Relaxed surfaces of Sc2BiO (P4/nmm)

Miller indices refer to the conventional cell with roughly a = 4.3 Å, c = 8.4 Å. A slab's termination, or an adsorbate's site, needn't be the most stable one. Unless it was free, the lattice is the bulk crystal's, which may come from another functional.

A (001) slab (4 Bi, 4 O and 8 Sc atoms), relaxed in r2SCAN:
16
Lattice="4.2204 0 0 0 4.2204 0 0 0 28.8056" pbc="T T F"
Bi 3.165 3.165 7.347
Sc 1.055 1.055 7.579
O 1.055 1.055 9.619
Sc 3.165 1.055 10.237
Sc 1.055 3.165 10.237
O 3.165 3.165 10.764
Bi 1.055 1.055 12.83
Sc 3.165 3.165 12.957
Sc 1.055 1.055 15.848
Bi 3.165 3.165 15.975
O 1.055 1.055 18.042
Sc 3.165 1.055 18.568
Sc 1.055 3.165 18.568
O 3.165 3.165 19.187
Sc 3.165 3.165 21.227
Bi 1.055 1.055 21.458

A (221) slab (14 Bi, 14 O and 28 Sc atoms), relaxed in r2SCAN:
56
Lattice="5.9686 0 0 2.9843 17.0991 0 0 0 25.1847" pbc="T T F"
Bi 3.008 10.353 7.741
Sc 4.505 16.457 7.827
O 6.001 8.573 7.944
Bi 6 13.733 8.028
Sc 5.991 10.567 8.156
Sc 3.02 13.427 8.627
O 3.116 15.497 8.903
Bi 6.029 1.835 9.021
Sc 4.516 7.824 9.03
Sc 1.506 7.831 9.053
O 5.91 17.031 9.13
Bi 2.991 5.056 9.437
Sc 3.064 1.957 9.596
Sc 5.952 4.795 10.025
Sc 7.474 16.068 10.114
O 5.976 6.93 10.361
Sc 4.473 16.117 10.512
O 3.042 8.084 10.608
Sc 3.037 10.211 10.803
Bi 6.014 10.115 11.034
Sc 6.034 13.16 11.165
Bi 3.049 13.163 11.461
O 6.044 15.251 11.629
Sc 1.516 7.262 11.93
O 2.883 16.39 11.89
Sc 4.502 7.224 11.972
Sc 5.854 1.384 12.294
Bi 2.886 1.315 12.363
Bi 6.067 4.37 12.822
Sc 3.099 4.301 12.891
Sc 7.435 15.56 13.212
O 3.086 6.394 13.294
Sc 4.452 15.522 13.255
O 5.893 7.534 13.556
Bi 2.92 9.621 13.724
Sc 5.903 9.624 14.02
Bi 5.923 12.669 14.151
Sc 2.932 12.573 14.381
O 2.926 14.7 14.577
Sc 1.495 6.667 14.673
O 5.961 15.854 14.824
Sc 4.463 6.716 15.071
Sc 3.001 0.89 15.16
Sc 5.888 3.728 15.588
Bi 5.962 0.629 15.747
O 6.027 5.753 16.054
Sc 4.462 14.953 16.132
Bi 2.924 3.85 16.164
Sc 7.421 14.961 16.154
O 2.853 7.287 16.282
Sc 2.949 9.357 16.557
Sc 5.946 12.218 17.028
Bi 5.937 9.051 17.157
O 5.936 14.211 17.24
Sc 1.463 6.328 17.358
Bi 2.96 12.431 17.443

A (111) slab (8 Bi, 8 O and 16 Sc atoms), relaxed in r2SCAN with the first 14 atoms held:
32
Lattice="5.9686 0 0 2.9843 8.9317 0 0 0 25.7704" pbc="T T F"
Bi 5.969 0.993 10.954
Sc 2.984 1.09 10.989
Sc 4.476 6.937 11.479
Sc 7.461 6.937 11.479
Sc 5.969 3.853 11.968
Bi 2.984 3.951 12.003
O 5.969 5.902 12.695
O 2.984 6.976 13.076
Sc 5.969 0.093 13.802
Bi 5.969 8.927 13.767
Sc 4.476 5.94 14.292
Sc 7.461 5.94 14.292
Sc 2.984 2.856 14.781
Bi 5.969 2.954 14.816
O 2.984 8.916 7.726
Bi 2.984 1.835 7.939
Sc 5.969 1.924 8.222
Bi 5.969 5.135 8.696
Sc 4.465 8.013 8.717
Sc 7.473 8.013 8.717
Sc 2.984 4.768 9.261
O 2.984 6.862 9.855
O 5.969 7.99 10.314
O 2.984 4.888 15.456
O 5.969 6.016 15.915
Sc 5.969 8.109 16.509
Sc 4.488 4.865 17.053
Sc 7.449 4.865 17.053
Bi 2.984 7.742 17.075
Sc 5.969 2.022 17.548
Bi 2.984 2.111 17.831
O 5.969 3.961 18.044

A (211) slab (12 Bi, 12 O and 24 Sc atoms), relaxed in r2SCAN with the first 20 atoms held:
48
Lattice="9.417 0 0 3.7829 8.6457 0 0 0 26.6218" pbc="T T F"
O 9.453 1.529 11.133
Sc 7.437 5.502 11.329
Sc 1.98 0.679 11.609
O 9.381 4.651 11.805
Sc 7.998 0.106 11.93
Bi 8.476 8.138 12.273
Bi 2.833 3.396 12.507
Sc 8.944 2.782 12.85
O 11.345 6.882 12.975
Sc 5.546 2.209 13.171
Sc 3.871 6.032 13.451
O 7.489 1.359 13.647
Sc 9.89 5.459 13.771
Bi 6.584 4.845 14.115
Bi 0.941 0.103 14.349
Sc 10.836 8.135 14.692
O 9.453 3.589 14.817
Sc 7.437 7.562 15.013
Sc 1.98 2.739 15.292
O 9.381 6.712 15.488
O 3.72 7.833 7.756
Sc 5.642 7.392 8.171
Bi 8.547 6.14 8.327
Sc 11.679 6.588 8.362
Bi 2.61 1.507 8.629
Sc 9.018 0.646 9.199
O 11.444 4.879 9.479
Sc 5.433 0.144 9.612
Sc 3.812 3.937 9.858
O 11.23 7.951 9.933
Bi 6.728 2.816 10.01
Sc 9.903 3.529 9.979
Bi 4.73 6.653 10.765
Sc 10.781 6.111 11.063
Sc 8.053 2.129 15.559
Bi 4.687 1.588 15.857
Sc 8.931 4.712 16.643
Bi 2.689 5.425 16.611
O 7.604 0.29 16.689
Sc 5.605 4.304 16.764
Sc 3.984 8.097 17.009
O 7.39 3.361 17.142
Sc 9.816 7.595 17.423
Bi 6.807 6.734 17.993
Sc 7.155 1.653 18.26
Bi 10.287 2.1 18.294
Sc 3.775 0.849 18.451
O 5.697 0.408 18.866

A (211) slab (12 Bi, 12 O and 24 Sc atoms), relaxed in r2SCAN with the first 18 atoms held:
48
Lattice="9.417 0 0 3.7829 8.6457 0 0 0 25.716" pbc="T T F"
Bi 6.584 4.845 10.899
Bi 0.941 0.103 11.133
Sc 10.836 8.135 11.477
O 9.453 3.589 11.601
Sc 7.437 7.562 11.797
Sc 1.98 2.739 12.077
O 9.381 6.712 12.273
Sc 7.998 2.166 12.398
Bi 4.693 1.552 12.741
Bi 2.833 5.456 12.975
Sc 8.944 4.842 13.318
O 7.562 0.297 13.443
Sc 5.546 4.269 13.639
Sc 3.871 8.092 13.919
O 7.489 3.419 14.115
Sc 9.89 7.519 14.239
Bi 6.584 6.905 14.583
Bi 10.358 2.163 14.817
Bi 4.476 6.683 7.301
Sc 11.041 5.759 8.009
O 9.359 1.455 8.177
Sc 7.396 5.722 8.343
Sc 1.739 0.637 8.436
O 9.229 4.819 8.625
Bi 8.627 8.321 8.616
Sc 8.006 0.085 8.716
Bi 2.872 3.349 9.144
Sc 8.94 2.889 9.496
O 11.325 6.837 9.793
Sc 5.569 2.2 10.022
Sc 3.881 6.025 10.234
O 7.497 1.366 10.414
Sc 9.856 5.475 10.62
Sc 7.086 1.533 15.096
O 9.446 5.642 15.302
Sc 3.644 0.983 15.481
Sc 11.374 4.808 15.694
O 5.618 0.171 15.923
Sc 8.002 4.119 16.22
Bi 4.654 3.659 16.572
Sc 8.937 6.923 17
O 7.713 2.189 17.09
Bi 12.099 7.333 17.1
Sc 5.787 6.372 17.28
Sc 9.546 1.287 17.373
O 7.583 5.553 17.539
Sc 5.901 1.25 17.707
Bi 3.05 0.325 18.415

A (312) slab (18 Bi, 18 O and 36 Sc atoms), relaxed in r2SCAN:
72
Lattice="10.3195 0 0 3.4154 11.4215 0 0 0 27.2983" pbc="T T F"
Bi 8.168 1.032 7.344
O 1.177 0.171 8.373
Bi 6.599 4.936 8.524
Sc 0.689 2.099 8.568
Sc 9.342 10.926 8.636
Sc 7.396 7.817 8.777
Sc 13.279 10.538 8.812
O 7.547 9.949 9.069
Bi 10.769 8.507 9.311
O 9.916 3.609 9.525
Sc 3.893 3.187 9.643
Sc 6.098 11.384 9.648
Sc 8.086 2.652 9.823
Sc 9.404 5.627 9.847
Bi 4.647 8.259 9.818
O 2.21 2.109 10.271
O 8.089 7.302 10.691
Sc 2.199 6.8 10.935
Bi 5.627 1.136 10.959
Sc 11.235 3.669 11.141
Sc 7.792 9.403 11.154
Bi 9.815 0.559 11.318
Sc 6.337 6.199 11.305
O 10.767 5.73 11.579
O 6.414 10.896 11.843
Sc 10.819 10.354 12.103
Bi 3.855 4.696 12.209
Sc 2.586 1.543 12.347
Sc 9.442 7.245 12.384
Sc 4.66 9.838 12.462
Bi 8.151 4.167 12.554
O 9.091 9.361 12.836
O 1.28 3.075 13.216
Sc 5.668 2.661 13.466
Bi 12.502 8.293 13.473
Sc 7.751 10.937 13.642
Sc 11.162 5.174 13.657
Sc 9.83 2.028 13.832
Bi 6.411 7.818 13.825
O 3.898 1.615 14.082
O 9.822 6.75 14.462
Bi 7.346 0.522 14.744
Sc 3.933 6.273 14.836
Sc 9.471 8.866 14.915
Sc 2.592 3.146 14.951
Bi 4.738 11.416 15.089
Sc 8.094 5.757 15.195
O 2.179 5.215 15.455
O 8.146 10.381 15.719
Bi 5.682 4.131 15.981
Sc 12.576 9.912 15.993
Sc 11.121 6.708 16.144
Sc 4.262 1.021 16.158
Bi 9.871 3.554 16.339
Sc 6.395 9.311 16.364
O 10.824 8.809 16.607
O 2.968 2.581 17.027
Sc 7.412 2.037 17.475
Bi 3.947 7.852 17.481
Sc 9.509 10.484 17.451
Sc 1.285 1.503 17.655
Sc 2.495 4.727 17.651
O 5.581 1.08 17.773
Bi 8.144 7.604 17.987
O 11.366 6.162 18.229
Sc 5.634 5.573 18.486
Sc 11.517 8.294 18.522
Sc 4.489 2.591 18.73
Sc 9.571 5.185 18.662
Bi 12.314 11.175 18.774
O 4.001 4.518 18.925
Bi 7.33 3.658 19.954

A (311) slab (16 Bi, 16 O and 32 Sc atoms), relaxed in r2SCAN with the first 26 atoms held:
64
Lattice="9.417 0 0 -3.7427 12.0797 0 0 0 25.2668" pbc="T T F"
Sc 0.473 2.727 10.656
Sc 3.31 8.767 10.656
Bi 6.584 2.068 10.902
Sc -0.088 8.151 10.886
O 1.855 7.238 11.226
O 0.036 0.72 11.404
Bi 4.724 5.891 11.729
Sc -1.763 11.887 11.745
Sc 1.419 5.232 11.974
Sc 4.256 11.272 11.974
Sc 7.437 4.616 12.204
Bi 0.95 10.613 12.22
O -0.036 3.703 12.544
O 3.819 9.265 12.723
Bi 2.833 2.356 13.047
Sc 5.763 8.352 13.063
Sc -0.473 1.697 13.292
Sc 2.364 7.737 13.292
Sc 5.546 1.081 13.522
Bi -0.941 7.078 13.538
O 7.489 0.168 13.862
O 1.928 5.73 14.041
Sc 3.871 4.817 14.381
Bi -2.801 10.9 14.365
Sc 0.473 4.201 14.611
Sc 3.31 10.241 14.611
Bi 4.446 4.491 7.598
O 5.654 11.025 7.699
Bi 1.017 9.185 8.038
Sc 4.15 9.743 8.076
Sc -1.874 10.446 8.087
Sc 1.59 3.551 8.167
Sc 7.383 3.238 8.488
O -0.176 2.353 8.624
Bi 2.866 0.925 8.943
O 3.926 7.834 8.897
Sc 5.652 6.769 9.13
Sc 8.947 0.301 9.182
Bi -0.805 5.744 9.214
Sc 2.364 6.4 9.209
Sc 1.819 11.649 9.593
O 3.764 10.777 9.889
O 1.925 4.259 10.101
Sc 3.881 3.383 10.398
Bi -2.798 9.336 10.501
Bi 6.581 3.632 14.766
Sc -0.098 9.585 14.868
O 1.858 8.709 15.165
O 0.019 2.191 15.377
Sc 1.964 1.32 15.674
Sc 7.996 0.587 16.084
Sc -1.869 6.199 16.136
Sc 1.419 6.568 16.058
Bi 4.588 7.224 16.053
Bi 0.917 12.043 16.324
O -0.143 5.134 16.37
O 3.959 10.615 16.643
Sc 5.817 9.73 16.779
Sc 2.193 9.417 17.1
Sc 5.657 2.522 17.179
Sc -0.367 3.225 17.191
Bi 2.765 3.784 17.228
O 7.546 1.944 17.568
Bi -0.663 8.478 17.669

A (312) slab (18 Bi, 18 O and 36 Sc atoms), relaxed in r2SCAN:
72
Lattice="10.3195 0 0 3.4154 11.4215 0 0 0 26.0053" pbc="T T F"
Bi 10.672 5.55 7.611
O 9.661 0.794 7.678
Bi 4.968 5.397 7.879
Sc 3.981 0.075 8.004
Sc 9.425 2.782 8.001
Sc 5.703 8.299 8.14
Sc 11.554 11.092 8.271
O 5.756 10.451 8.451
Bi 9.019 9.192 8.585
Sc 0.863 0.476 9.004
Sc 2.218 3.72 8.986
O 8.113 4.025 8.979
Sc 7.847 6.105 9.041
Bi 2.94 8.811 9.146
Sc 6.33 3.193 9.417
O 10.818 2.59 9.646
O 6.395 7.822 10.032
Sc 10.795 7.314 10.135
Bi 3.885 1.603 10.339
Sc 9.54 4.212 10.519
Sc 6.021 9.913 10.529
Sc 4.644 6.707 10.648
Bi 8.096 1.076 10.721
O 9.035 6.283 10.898
O 4.652 11.414 11.205
Bi 2.143 5.246 11.545
Sc 9.1 10.86 11.458
Sc 0.85 2.044 11.714
Sc 7.705 7.747 11.722
Sc 13.224 10.339 11.826
Bi 6.439 4.708 11.966
O 7.365 9.863 12.193
O 9.897 3.604 12.575
Sc 3.93 3.182 12.793
Bi 10.765 8.784 12.804
Sc 2.587 0.003 13.014
Sc 9.458 5.719 12.991
Sc 8.116 2.54 13.212
Bi 4.695 8.359 13.202
O 2.149 2.118 13.43
O 8.096 7.28 13.812
Bi 5.607 1.014 14.039
Sc 2.237 6.804 14.179
Sc 11.196 3.677 14.291
Sc 7.756 9.396 14.283
Bi 9.902 0.475 14.46
Sc 6.361 6.284 14.548
O 10.809 5.729 14.8
O 6.426 10.86 15.107
Bi 3.949 4.646 15.284
Sc 10.817 10.437 15.357
Sc 2.506 1.51 15.486
Sc 9.44 7.231 15.476
Bi 8.161 4.119 15.666
Sc 4.666 9.829 15.87
O 9.066 9.321 15.973
O 1.227 3.132 16.36
Sc 5.715 2.529 16.588
Bi 12.521 8.332 16.859
O 3.932 1.697 17.026
Sc 9.827 2.001 17.02
Sc 11.183 5.246 17.001
Sc 7.614 11.038 16.964
Bi 6.442 7.951 17.42
O 9.705 6.692 17.554
Sc 3.907 6.051 17.735
Sc 9.758 8.844 17.866
Sc 2.62 2.939 18.004
Sc 8.065 5.647 18.002
Bi 7.077 0.324 18.126
O 2.385 4.928 18.327
Bi 1.374 0.171 18.394

A (113) slab (12 Bi, 12 O and 24 Sc atoms), relaxed in r2SCAN:
48
Lattice="5.9686 0 0 2.9843 12.2891 0 0 0 27.0748" pbc="T T F"
Bi 2.984 1.163 7.273
Sc 5.969 0.712 7.75
O 5.969 4.903 8.1
Sc 1.483 3.664 8.566
Sc 4.486 3.664 8.566
Bi 2.984 6.438 9.048
O 5.969 2.157 9.172
Bi 2.984 10.661 9.368
Sc 5.969 11.113 9.393
Sc 5.969 6.348 9.467
O 2.984 2.937 10.002
Sc 1.491 1.473 10.589
Sc 4.478 1.473 10.589
O 5.969 12.254 11.074
Sc 2.984 4.496 11.422
Bi 5.969 8.746 11.406
Bi 5.969 4.272 11.523
Sc 2.984 8.51 11.497
O 5.969 0.661 11.967
Sc 4.479 11.497 12.502
Sc 7.458 11.497 12.502
O 2.984 10.034 13.088
Bi 2.984 2.134 13.418
Sc 5.969 6.533 13.463
Sc 5.969 2.071 13.612
Bi 2.984 6.47 13.657
O 5.969 10.859 13.987
Sc 4.473 9.397 14.573
Sc 7.464 9.397 14.573
O 5.969 7.943 15.108
Sc 2.984 0.094 15.578
Bi 5.969 4.332 15.552
Sc 2.984 4.108 15.653
Bi 2.984 12.147 15.669
O 2.984 8.639 16
Sc 4.478 7.131 16.486
Sc 7.459 7.131 16.486
O 2.984 5.667 17.073
Sc 5.969 2.256 17.607
Sc 2.984 9.78 17.682
Bi 5.969 10.233 17.707
O 5.969 6.447 17.903
Bi 2.984 2.166 18.027
Sc 1.483 4.94 18.509
Sc 4.486 4.94 18.509
O 5.969 3.701 18.975
Sc 5.969 7.892 19.324
Bi 2.984 7.441 19.801

A (210) slab (12 Bi, 12 O and 24 Sc atoms), relaxed in r2SCAN:
48
Lattice="8.4184 0 0 0 9.4371 0 0 0 25.2808" pbc="T T F"
Bi 5.876 5.204 7.317
Sc 0.2 0.287 7.669
O 0.915 4.974 7.711
Sc 2.861 5.232 7.819
Bi 2.694 8.142 8.081
Sc 8.366 3.335 8.277
Sc 5.682 7.895 8.647
O 7.748 8.109 8.582
Bi 5.81 1.47 8.969
Sc 0.031 6.194 9.106
O 0.596 1.349 9.416
Sc 2.748 1.378 9.419
Sc 5.745 4.25 10.154
O 7.904 4.252 10.204
Sc 8.362 8.959 10.428
Bi 2.733 4.163 10.464
Sc 2.704 7.111 11.076
Sc 0.04 2.385 11.202
O 0.564 7.078 11.152
Bi 5.768 7.038 11.366
Sc 5.675 0.555 12.012
Sc 0.033 5.225 12.092
Bi 2.618 0.43 12.219
O 7.816 0.511 12.205
O 0.603 3.264 13.076
Bi 5.8 3.345 13.061
Sc 8.385 7.987 13.188
Sc 2.743 3.219 13.268
Bi 2.651 6.174 13.915
Sc 8.379 1.39 14.079
O 7.855 6.134 14.129
Sc 5.714 6.101 14.205
Bi 5.685 9.049 14.816
Sc 0.057 4.253 14.853
O 0.514 8.96 15.077
Sc 2.673 8.962 15.126
Sc 5.67 2.397 15.862
O 7.822 2.426 15.865
Sc 8.387 7.018 16.175
Bi 2.608 2.305 16.312
Sc 2.737 5.317 16.633
O 0.67 5.103 16.699
Sc 0.053 0.44 17.004
Bi 5.725 5.07 17.2
Sc 5.558 7.98 17.462
Sc 8.218 3.487 17.611
O 7.504 8.238 17.57
Bi 2.542 8.008 17.964

A (100) slab (6 Bi, 6 O and 12 Sc atoms), relaxed in r2SCAN:
24
Lattice="4.2204 0 0 0 8.4184 0 0 0 25.451" pbc="T T F"
Bi 1.055 2.542 7.202
Sc 3.165 0.03 7.451
Sc 1.055 5.717 7.611
O 1.055 7.736 7.589
Sc 3.165 2.685 9.375
O 3.165 0.532 9.538
Sc 1.055 0.027 9.57
Bi 3.165 5.729 9.624
Bi 1.055 2.631 11.581
Sc 1.055 5.692 11.73
O 1.055 7.84 11.684
Sc 3.165 8.394 11.675
Sc 3.165 2.727 13.721
Sc 1.055 0.024 13.776
O 3.165 0.578 13.768
Bi 3.165 5.787 13.87
Bi 1.055 2.69 15.827
O 1.055 7.887 15.913
Sc 3.165 8.392 15.881
Sc 1.055 5.734 16.076
Sc 3.165 2.701 17.84
O 3.165 0.683 17.862
Sc 1.055 8.388 18
Bi 3.165 5.877 18.249

A (212) slab (12 Bi, 12 O and 24 Sc atoms), relaxed in r2SCAN with the first 20 atoms held:
48
Lattice="9.417 0 0 -1.8914 9.2456 0 0 0 25.6563" pbc="T T F"
Bi 8.467 0.287 10.894
O 5.671 2.605 10.908
O 3.706 5.093 11.303
Bi 0.91 7.411 11.317
Sc 5.161 0.574 11.536
Sc 7.614 3.003 11.798
Sc 1.763 0.842 12.136
Sc 4.216 3.271 12.398
Bi 6.576 5.68 12.617
O 3.779 7.998 12.631
O 3.706 1.24 13.026
Bi 0.91 3.558 13.04
Sc 3.27 5.967 13.259
Sc 5.722 8.395 13.52
Sc -0.129 6.235 13.858
Sc 2.324 8.663 14.12
Bi 6.576 1.827 14.339
O 3.779 4.145 14.353
O 1.815 6.632 14.748
Bi -0.982 8.95 14.762
Bi -0.896 7.993 7.364
O 7.564 0.868 7.75
Sc 5.583 8.151 8.091
Sc -0.007 1.381 8.373
Sc 1.632 8.628 8.851
Sc 6.231 1.672 9.004
Bi 8.299 4.1 8.956
Bi 2.998 2.273 9.128
O 5.627 6.514 9.353
O 3.655 8.929 9.473
Sc 5.226 4.517 9.837
Sc 7.635 6.8 10.006
Sc 1.775 4.675 10.411
Sc 4.107 7.142 10.64
Sc 3.378 2.096 15.016
Sc 5.71 4.562 15.245
Sc -0.149 2.438 15.65
Sc 2.259 4.72 15.819
O 3.83 0.309 16.183
O 1.858 2.723 16.303
Bi 4.487 6.964 16.528
Bi -0.814 5.137 16.7
Sc 1.254 7.566 16.652
Sc 5.853 0.609 16.805
Sc 7.493 7.857 17.283
Sc 1.903 1.086 17.565
O -0.079 8.369 17.906
Bi 8.381 1.244 18.292
